Relaxed structures: Pn-3m Cu2O(111) on R-3m MgAl2Se4(0001)

3 cells of Cu2O(111) on 7 of MgAl2Se4(0001), with [1-21] along [41-50]; the film is strained by −1.3% and −1.3% in the plane and +2.3% along its normal. The learned potential PET-MAD placed the film on the substrate, for up to three pairs of terminations. DFT then relaxed up to 6 Å on each side of the interface, with the rest of the substrate held and the rest of the film rigid, and the same atoms of each slab alone.

The interface (28 Al, 108 Cu, 14 Mg, 54 O and 56 Se atoms), relaxed in r2SCAN+rVV10:
260
Lattice="-1.9371 10.0654 0 -7.7483 -6.7102 0 0 0 60.48" pbc="T T F"
Se -7.745 -2.251 7.474
Se -3.871 -2.251 7.474
Se -5.808 1.104 7.474
Se -1.934 1.104 7.474
Se -7.745 4.459 7.474
Se -3.871 4.459 7.474
Se -1.934 7.814 7.474
Al -7.746 -4.488 8.534
Al -5.809 -1.133 8.534
Al -1.935 -1.133 8.534
Al -7.746 2.222 8.534
Al -3.872 2.222 8.534
Al -5.809 5.577 8.534
Al -1.935 5.577 8.534
Se -7.747 -4.474 10.817
Se -5.81 -1.119 10.817
Se -1.936 -1.119 10.817
Se -7.748 2.236 10.817
Se -3.873 2.236 10.817
Se -5.81 5.591 10.817
Se -1.936 5.591 10.817
Mg -7.748 -2.237 12.252
Mg -3.874 -2.237 12.252
Mg -5.811 1.118 12.252
Mg -1.937 1.118 12.252
Mg -7.748 4.473 12.252
Mg -3.874 4.473 12.252
Mg -1.937 7.829 12.252
Se -5.811 -3.355 13.684
Se -7.748 0 13.684
Se -3.874 0 13.684
Se 0 0 13.684
Se -5.811 3.355 13.684
Se -1.937 3.355 13.684
Se -3.874 6.71 13.684
Al -5.811 -3.355 15.969
Al -7.748 0 15.969
Al -3.874 0 15.969
Al 0 0 15.969
Al -5.811 3.355 15.969
Al -1.937 3.355 15.969
Al -3.874 6.71 15.969
Se -7.748 -2.237 17.021
Se -3.874 -2.237 17.021
Se -5.811 1.118 17.021
Se -1.937 1.118 17.021
Se -7.748 4.473 17.021
Se -3.874 4.473 17.021
Se -1.937 7.829 17.021
Se -5.811 -3.355 20.339
Se -7.748 0 20.339
Se -3.874 0 20.339
Se 0 0 20.339
Se -5.811 3.355 20.339
Se -1.937 3.355 20.339
Se -3.874 6.71 20.339
Al -7.748 -2.237 21.391
Al -3.874 -2.237 21.391
Al -5.811 1.118 21.391
Al -1.937 1.118 21.391
Al -7.748 4.473 21.391
Al -3.874 4.473 21.391
Al -1.937 7.829 21.391
Se -7.748 -2.237 23.676
Se -3.874 -2.237 23.676
Se -5.811 1.118 23.676
Se -1.937 1.118 23.676
Se -7.748 4.473 23.676
Se -3.874 4.473 23.676
Se -1.937 7.829 23.676
Mg -5.811 -3.355 25.108
Mg -7.748 0 25.108
Mg -3.874 0 25.108
Mg 0 0 25.108
Mg -5.811 3.355 25.108
Mg -1.937 3.355 25.108
Mg -3.874 6.71 25.108
Se -5.799 -1.122 26.501
Se -1.916 -1.099 26.464
Se -7.757 2.228 26.501
Se -3.877 2.249 26.502
Se -5.839 5.6 26.464
Se -1.931 5.564 26.464
Se -7.748 -4.474 27.166
Al -1.956 -1.149 28.736
Al -5.777 5.586 28.736
Al -1.95 5.62 28.736
Al -5.747 -1.062 28.779
Al -7.727 2.15 28.779
Al -3.956 2.259 28.779
Al -7.747 -4.476 29.575
Se -3.873 6.707 29.672
Se -7.739 -0.082 29.795
Se -3.808 0.043 29.795
Se -5.882 3.385 29.795
Se -5.537 -3.171 29.965
Se -2.235 3.496 29.965
Se -1.91 9.733 29.964
O -7.746 -4.477 31.418
O -5.81 1.116 31.904
Cu -5.248 -2.662 32.262
Cu -9.362 2.518 32.262
Cu -2.818 3.49 32.263
Cu -6.302 -5.089 32.456
Cu -7.936 -2.92 32.456
Cu -1.25 1.29 32.457
O -3.87 6.708 32.456
Cu -6.963 -0.04 32.664
Cu -4.232 0.692 32.663
Cu -6.23 2.694 32.664
Cu -2.223 -1.63 32.831
Cu -5.222 5.593 32.831
Cu -2.229 6.094 32.83
O -8.278 -1.243 33.105
O -2.533 0.155 33.105
O -6.615 4.435 33.105
O -5.159 -2.251 34.116
O -9.046 2.237 34.115
O -3.216 3.357 34.117
Cu -7.425 -6.159 34.841
Cu -6.445 -3.361 34.842
Cu -1.611 2.798 34.842
Cu -3.583 -2.79 34.946
Cu -8.324 -1.164 34.936
Cu -5.475 -0.569 34.85
Cu -2.579 0.074 34.936
Cu -7.432 1.671 34.851
Cu -4.514 2.243 34.851
Cu -6.522 4.432 34.936
Cu -3.535 4.992 34.945
Cu -2.552 7.852 34.945
O -7.743 -4.478 35.551
O -5.807 1.115 35.572
O -3.869 6.706 35.59
O -8.388 -1.123 36.759
O -2.579 -0.004 36.759
O -6.453 4.467 36.759
Cu -7.743 -4.478 37.4
Cu -4.838 -3.919 37.4
Cu -6.776 -1.684 37.4
Cu -3.868 -1.127 37.398
Cu -0.965 -0.566 37.4
Cu -8.713 0.554 37.4
Cu -5.806 1.114 37.4
Cu -2.901 1.673 37.4
Cu -7.742 3.347 37.398
Cu -4.839 3.908 37.4
Cu -1.931 4.465 37.398
Cu -3.869 6.705 37.4
O -5.161 -2.242 38.065
O -9.035 2.232 38.065
O -3.224 3.35 38.065
O -7.744 -4.479 39.238
O -5.807 1.113 39.238
O -3.87 6.705 39.238
Cu -6.13 -5.039 39.904
Cu -8.067 -2.801 39.904
Cu -5.16 -2.241 39.904
Cu -2.256 -1.682 39.904
Cu -7.096 -0.008 39.902
Cu -4.193 0.553 39.904
Cu -1.285 1.11 39.902
Cu -9.034 2.232 39.904
Cu -6.13 2.791 39.904
Cu -3.223 3.35 39.904
Cu -5.159 5.584 39.902
Cu -2.256 6.145 39.904
O -8.389 -1.124 40.569
O -2.578 -0.005 40.569
O -6.452 4.468 40.569
O -5.161 -2.242 41.742
O -9.035 2.231 41.742
O -3.224 3.35 41.742
Cu -7.421 -6.156 42.407
Cu -6.45 -3.363 42.406
Cu -3.547 -2.802 42.408
Cu -8.389 -1.123 42.408
Cu -5.484 -0.564 42.407
Cu -2.577 -0.005 42.408
Cu -7.422 1.671 42.408
Cu -4.513 2.228 42.406
Cu -1.61 2.79 42.408
Cu -6.451 4.469 42.408
Cu -3.547 5.028 42.407
Cu -2.576 7.82 42.406
O -7.744 -4.479 43.073
O -5.806 1.113 43.073
O -3.869 6.705 43.073
O -8.389 -1.124 44.246
O -2.578 -0.005 44.246
O -6.452 4.468 44.246
Cu -7.743 -4.478 44.912
Cu -4.838 -3.919 44.912
Cu -6.776 -1.684 44.912
Cu -3.868 -1.127 44.91
Cu -0.965 -0.566 44.912
Cu -8.713 0.554 44.912
Cu -5.806 1.114 44.912
Cu -2.901 1.673 44.912
Cu -7.742 3.347 44.91
Cu -4.839 3.908 44.912
Cu -1.931 4.465 44.91
Cu -3.869 6.705 44.912
O -5.161 -2.242 45.577
O -9.035 2.232 45.577
O -3.224 3.35 45.577
O -7.744 -4.479 46.75
O -5.807 1.113 46.75
O -3.87 6.705 46.75
Cu -6.13 -5.039 47.416
Cu -8.067 -2.801 47.415
Cu -5.16 -2.241 47.416
Cu -2.256 -1.682 47.415
Cu -7.096 -0.008 47.414
Cu -4.193 0.553 47.416
Cu -1.285 1.11 47.414
Cu -9.034 2.232 47.416
Cu -6.13 2.791 47.415
Cu -3.223 3.35 47.416
Cu -5.159 5.584 47.414
Cu -2.256 6.145 47.416
O -8.389 -1.124 48.081
O -2.578 -0.005 48.081
O -6.452 4.468 48.081
O -5.161 -2.24 49.229
O -9.036 2.234 49.229
O -3.224 3.352 49.229
Cu -7.42 -6.145 49.855
Cu -6.456 -3.367 49.857
Cu -3.538 -2.798 49.855
Cu -8.387 -1.129 49.924
Cu -5.483 -0.553 49.855
Cu -2.576 -0.011 49.924
Cu -7.412 1.675 49.855
Cu -4.519 2.225 49.857
Cu -1.601 2.793 49.855
Cu -6.45 4.462 49.924
Cu -3.546 5.039 49.855
Cu -2.582 7.817 49.857
O -7.745 -4.476 50.508
O -5.807 1.116 50.508
O -3.87 6.708 50.508
O -8.385 -1.122 51.769
O -2.574 -0.004 51.769
O -6.448 4.47 51.769
Cu -4.847 -3.865 52.326
Cu -6.721 -1.699 52.331
Cu -3.906 -1.157 52.327
Cu -0.91 -0.581 52.331
Cu -8.722 0.609 52.326
Cu -2.91 1.727 52.326
Cu -7.781 3.316 52.327
Cu -4.784 3.893 52.331
Cu -1.97 4.434 52.327
Cu -7.735 -4.485 52.388
Cu -5.798 1.107 52.388
Cu -3.861 6.699 52.388
O -5.156 -2.241 53.049
O -9.031 2.233 53.049
O -3.219 3.351 53.049

The strained slab of Pn-3m Cu2O(111) alone (108 Cu and 54 O atoms), relaxed in r2SCAN+rVV10:
162
Lattice="-1.9371 10.0654 0 -7.7483 -6.7102 0 0 0 34.56" pbc="T T F"
O -7.699 -4.958 6.522
O -3.811 6.263 6.807
O -5.76 0.701 6.918
Cu -8.003 -3.368 7.344
Cu -1.174 0.703 7.317
Cu -8.1 4.621 7.319
Cu -2.228 5.695 7.445
Cu -7.064 -0.387 7.526
Cu -5.184 5.331 7.529
Cu -3.973 7.919 7.506
Cu -5.416 -3.235 7.64
Cu -4.121 0.285 7.565
Cu -6.153 2.337 7.562
Cu -9.027 1.175 7.749
Cu -2.718 2.453 7.68
O -8.332 -1.657 7.982
O -2.456 -0.411 8.001
O -6.481 4.101 8.004
O -5.086 -2.27 9.222
O -3.305 3.326 9.244
O -9.027 2.318 9.267
Cu -8.368 -1.33 9.829
Cu -2.523 -0.161 9.845
Cu -6.466 4.326 9.85
Cu -7.438 -6.095 9.931
Cu -3.501 -2.861 9.906
Cu -5.474 -0.631 9.912
Cu -4.547 2.169 9.921
Cu -3.544 4.997 9.917
Cu -6.392 -3.312 10.014
Cu -7.458 1.673 9.963
Cu -1.703 2.824 10.018
Cu -2.522 7.89 10.014
O -7.769 -4.408 10.549
O -5.842 1.039 10.555
O -3.804 6.69 10.553
O -8.39 -1.122 11.675
O -2.581 -0.005 11.687
O -6.451 4.468 11.691
Cu -7.743 -4.481 12.37
Cu -4.838 -3.922 12.37
Cu -6.776 -1.687 12.37
Cu -3.868 -1.13 12.368
Cu -0.965 -0.569 12.37
Cu -8.713 0.551 12.37
Cu -5.806 1.111 12.37
Cu -2.901 1.67 12.37
Cu -7.742 3.344 12.368
Cu -4.839 3.905 12.37
Cu -1.931 4.462 12.368
Cu -3.869 6.702 12.37
O -5.161 -2.245 13.035
O -9.035 2.229 13.035
O -3.224 3.347 13.035
O -7.744 -4.482 14.209
O -5.807 1.11 14.209
O -3.87 6.702 14.209
Cu -6.13 -5.042 14.874
Cu -8.067 -2.804 14.874
Cu -5.16 -2.244 14.874
Cu -2.256 -1.685 14.874
Cu -7.096 -0.011 14.872
Cu -4.193 0.55 14.874
Cu -1.285 1.107 14.872
Cu -9.034 2.229 14.874
Cu -6.13 2.788 14.874
Cu -3.223 3.347 14.874
Cu -5.159 5.581 14.872
Cu -2.256 6.142 14.874
O -8.389 -1.127 15.539
O -2.578 -0.008 15.539
O -6.452 4.465 15.539
O -5.161 -2.245 16.712
O -9.035 2.228 16.712
O -3.224 3.347 16.712
Cu -7.421 -6.159 17.378
Cu -6.45 -3.366 17.376
Cu -3.547 -2.805 17.378
Cu -8.389 -1.126 17.378
Cu -5.484 -0.567 17.378
Cu -2.577 -0.008 17.378
Cu -7.422 1.668 17.378
Cu -4.513 2.225 17.376
Cu -1.61 2.787 17.378
Cu -6.451 4.466 17.378
Cu -3.547 5.025 17.378
Cu -2.576 7.817 17.376
O -7.744 -4.482 18.043
O -5.806 1.11 18.043
O -3.869 6.702 18.043
O -8.39 -1.127 19.216
O -2.578 -0.009 19.216
O -6.452 4.465 19.216
Cu -7.743 -4.481 19.882
Cu -4.838 -3.922 19.882
Cu -6.776 -1.687 19.882
Cu -3.868 -1.13 19.88
Cu -0.965 -0.569 19.882
Cu -8.713 0.551 19.882
Cu -5.806 1.111 19.882
Cu -2.901 1.67 19.882
Cu -7.742 3.344 19.88
Cu -4.839 3.905 19.882
Cu -1.931 4.462 19.88
Cu -3.869 6.702 19.882
O -5.161 -2.245 20.547
O -9.035 2.229 20.547
O -3.224 3.347 20.547
O -7.744 -4.482 21.72
O -5.807 1.11 21.72
O -3.87 6.702 21.72
Cu -6.13 -5.042 22.386
Cu -8.067 -2.804 22.386
Cu -5.16 -2.244 22.386
Cu -2.256 -1.685 22.386
Cu -7.096 -0.011 22.384
Cu -4.193 0.55 22.386
Cu -1.285 1.107 22.384
Cu -9.034 2.229 22.386
Cu -6.13 2.788 22.386
Cu -3.223 3.347 22.386
Cu -5.159 5.581 22.384
Cu -2.256 6.142 22.386
O -8.389 -1.127 23.051
O -2.578 -0.008 23.051
O -6.452 4.465 23.051
O -5.161 -2.243 24.199
O -9.036 2.231 24.199
O -3.224 3.349 24.199
Cu -7.42 -6.148 24.825
Cu -6.456 -3.37 24.827
Cu -3.538 -2.801 24.825
Cu -5.483 -0.556 24.825
Cu -7.412 1.672 24.825
Cu -4.519 2.222 24.827
Cu -1.601 2.79 24.825
Cu -3.546 5.036 24.825
Cu -2.582 7.814 24.827
Cu -8.387 -1.132 24.895
Cu -2.576 -0.014 24.895
Cu -6.45 4.459 24.895
O -7.745 -4.479 25.478
O -5.807 1.113 25.478
O -3.87 6.705 25.478
O -8.385 -1.125 26.739
O -2.574 -0.007 26.739
O -6.448 4.467 26.739
Cu -4.847 -3.868 27.296
Cu -6.721 -1.702 27.301
Cu -3.907 -1.16 27.297
Cu -0.91 -0.584 27.301
Cu -8.722 0.606 27.296
Cu -2.91 1.724 27.296
Cu -7.781 3.313 27.297
Cu -4.784 3.89 27.301
Cu -1.97 4.431 27.297
Cu -7.735 -4.488 27.358
Cu -5.798 1.104 27.358
Cu -3.861 6.696 27.358
O -5.156 -2.244 28.02
O -9.031 2.23 28.02
O -3.219 3.348 28.02
